Relaxed surfaces of Ti3W (Fm-3m)

Miller indices refer to the conventional cell with roughly a = 6.4 Å. A slab's termination, or an adsorbate's site, needn't be the most stable one. Unless it was free, the lattice is the bulk crystal's, which may come from another functional.

A (110) slab (15 Ti and 5 W atoms, net moment 12.4 μB), relaxed in r2SCAN with the first 4 atoms held:
20
Lattice="4.5383 0 0 0 6.4181 0 0 0 23.8165" pbc="T T F"
Ti 0 0 11.908
Ti 2.269 1.605 11.908
W 0 3.209 11.908
Ti 2.269 4.814 11.908
Ti 2.269 1.622 7.394
Ti 2.269 4.797 7.394
Ti 0 0 7.47
W 0 3.209 7.669
Ti 2.269 3.209 9.541
W 2.269 0 9.594
Ti 0 1.613 9.689
Ti 0 4.805 9.689
Ti 0 1.613 14.128
Ti 0 4.805 14.128
W 2.269 0 14.222
Ti 2.269 3.209 14.275
W 0 3.209 16.147
Ti 0 0 16.346
Ti 2.269 1.622 16.423
Ti 2.269 4.797 16.423

A (100) slab (12 Ti and 4 W atoms, net moment 6.5 μB), relaxed in r2SCAN with the first 8 atoms held:
16
Lattice="4.5383 0 0 0 4.5383 0 0 0 25.9716" pbc="T T F"
Ti 2.269 0 10.579
Ti 0 2.269 10.579
Ti 0 0 12.184
W 2.269 2.269 12.184
Ti 2.269 0 13.788
Ti 0 2.269 13.788
W 0 0 15.393
Ti 2.269 2.269 15.393
Ti 2.269 0 7.491
Ti 0 2.269 7.491
W 0 0 8.897
Ti 2.269 2.269 9.027
Ti 2.269 0 16.97
Ti 0 2.269 16.97
W 2.269 2.269 18.299
Ti 0 0 18.567

A (210) slab (48 Ti and 16 W atoms, net moment 32.9 μB), relaxed in r2SCAN with the first 20 atoms held:
64
Lattice="6.4181 0 0 0 14.3512 0 0 0 26.221" pbc="T T F"
Ti 1.605 3.588 11.675
Ti 4.814 3.588 11.675
Ti 1.605 10.763 11.675
Ti 4.814 10.763 11.675
Ti 0 1.435 12.393
W 3.209 1.435 12.393
W 0 8.611 12.393
Ti 3.209 8.611 12.393
Ti 1.605 6.458 13.11
Ti 4.814 6.458 13.11
Ti 1.605 13.634 13.11
Ti 4.814 13.634 13.11
W 0 4.305 13.828
Ti 3.209 4.305 13.828
Ti 0 11.481 13.828
W 3.209 11.481 13.828
Ti 1.605 2.153 14.546
Ti 4.814 2.153 14.546
Ti 1.605 9.328 14.546
Ti 4.814 9.328 14.546
Ti 1.628 2.159 7.589
Ti 4.79 2.159 7.589
Ti 0 0.025 8.142
Ti 3.209 7.603 8.188
W 3.209 0.11 8.327
W 0 7.176 8.484
Ti 1.632 5.11 8.768
Ti 4.786 5.11 8.768
Ti 1.622 12.2 8.815
Ti 4.796 12.2 8.815
Ti 0 9.949 9.411
W 0 2.875 9.478
Ti 3.209 2.885 9.588
W 3.209 10.117 9.653
Ti 1.597 0.711 10.266
Ti 4.821 0.711 10.266
Ti 1.611 7.882 10.302
Ti 4.807 7.882 10.302
Ti 0 5.747 10.839
W 3.209 5.688 10.887
W 0 12.895 10.916
Ti 3.209 12.875 10.892
W 0 0.052 15.334
Ti 0 7.217 15.329
W 3.209 7.197 15.305
Ti 3.209 14.345 15.382
Ti 1.598 12.21 15.919
Ti 4.821 12.21 15.919
Ti 1.612 5.029 15.955
Ti 4.806 5.029 15.955
Ti 0 2.856 16.633
W 0 9.975 16.568
W 3.209 2.866 16.743
Ti 3.209 10.143 16.81
Ti 1.587 7.892 17.406
Ti 4.831 7.892 17.406
Ti 1.577 0.63 17.453
Ti 4.841 0.63 17.453
W 3.209 12.915 17.737
W 0 5.63 17.894
Ti 0 12.488 18.033
Ti 3.209 5.715 18.079
Ti 1.581 3.582 18.632
Ti 4.837 3.582 18.632

A (111) slab (18 Ti and 6 W atoms, net moment 12 μB), relaxed in r2SCAN with the first 10 atoms held:
24
Lattice="4.5383 0 0 0 7.8605 0 0 0 25.8564" pbc="T T F"
Ti 0 2.62 11.075
Ti 2.269 6.55 11.075
Ti 2.269 1.31 12.002
Ti 0 5.24 12.002
W 0 0 12.928
W 2.269 3.93 12.928
Ti 0 2.62 13.855
Ti 2.269 6.55 13.855
Ti 2.269 1.31 14.781
Ti 0 5.24 14.781
Ti 0 0.159 7.714
Ti 0 2.826 8.376
Ti 2.269 6.41 8.402
W 2.269 1.278 9.164
W 0 5.328 9.405
Ti 2.269 3.877 10.142
Ti 0 0.05 10.194
Ti 2.269 3.984 15.714
Ti 0 7.811 15.663
W 0 2.533 16.451
W 2.269 6.582 16.693
Ti 2.269 1.45 17.455
Ti 0 5.034 17.48
Ti 0 7.701 18.142

A (331) slab (21 Ti and 7 W atoms, net moment 16 μB), relaxed in r2SCAN with the first 10 atoms held:
28
Lattice="4.5383 0 0 2.2691 9.8909 0 0 0 24.6787" pbc="T T F"
Ti 2.269 5.726 10.683
W 4.538 4.165 11.051
Ti 2.269 2.603 11.419
Ti 4.538 1.041 11.787
Ti 4.538 9.37 12.155
W 2.269 7.809 12.523
Ti 4.538 6.247 12.892
Ti 2.269 4.685 13.26
Ti 4.538 3.123 13.628
W 2.269 1.562 13.996
Ti 4.538 0.105 7.648
Ti 4.538 8.271 7.771
W 2.269 6.849 8.396
Ti 4.538 5.233 8.552
Ti 2.269 3.594 8.76
Ti 4.538 2.169 9.366
W 2.269 0.592 9.462
Ti 2.269 8.901 9.992
Ti 4.538 7.328 10.219
Ti 2.269 9.845 14.315
Ti 4.538 8.291 14.841
Ti 2.269 6.729 15.065
W 4.538 5.145 15.285
Ti 2.269 3.682 15.821
Ti 4.538 2.051 16.13
Ti 2.269 0.466 16.503
W 2.269 8.76 16.599
Ti 4.538 7.054 17.113

A (310) slab (33 Ti and 11 W atoms, net moment 20 μB), relaxed in r2SCAN with the first 12 atoms held:
44
Lattice="6.4181 0 0 0 10.1478 0 0 0 24.8878" pbc="T T F"
Ti 0 2.03 11.429
W 3.209 2.03 11.429
Ti 1.605 7.103 11.429
Ti 4.814 7.103 11.429
Ti 1.605 0 12.444
Ti 4.814 0 12.444
W 0 5.074 12.444
Ti 3.209 5.074 12.444
Ti 1.605 3.044 13.459
Ti 4.814 3.044 13.459
Ti 0 8.118 13.459
W 3.209 8.118 13.459
Ti 0 0.371 7.391
Ti 1.591 5.085 7.545
Ti 4.827 5.085 7.545
W 3.209 0.023 7.768
Ti 3.209 2.904 8.219
Ti 1.578 8.152 8.361
Ti 4.84 8.152 8.361
W 0 3.12 8.453
W 3.209 6.057 9.331
Ti 1.586 0.995 9.44
Ti 4.832 0.995 9.44
Ti 0 6.033 9.477
Ti 3.209 9.122 10.308
Ti 1.647 4.008 10.366
Ti 4.771 4.008 10.366
W 0 9.064 10.36
W 0 1.084 14.528
Ti 1.647 6.14 14.522
Ti 4.771 6.14 14.522
Ti 3.209 1.026 14.58
Ti 0 4.115 15.411
Ti 1.586 9.153 15.447
Ti 4.832 9.153 15.447
W 3.209 4.091 15.556
W 0 7.028 16.435
Ti 1.578 1.995 16.527
Ti 4.84 1.995 16.527
Ti 3.209 7.244 16.668
W 3.209 10.125 17.12
Ti 1.591 5.063 17.343
Ti 4.827 5.063 17.343
Ti 0 9.777 17.497
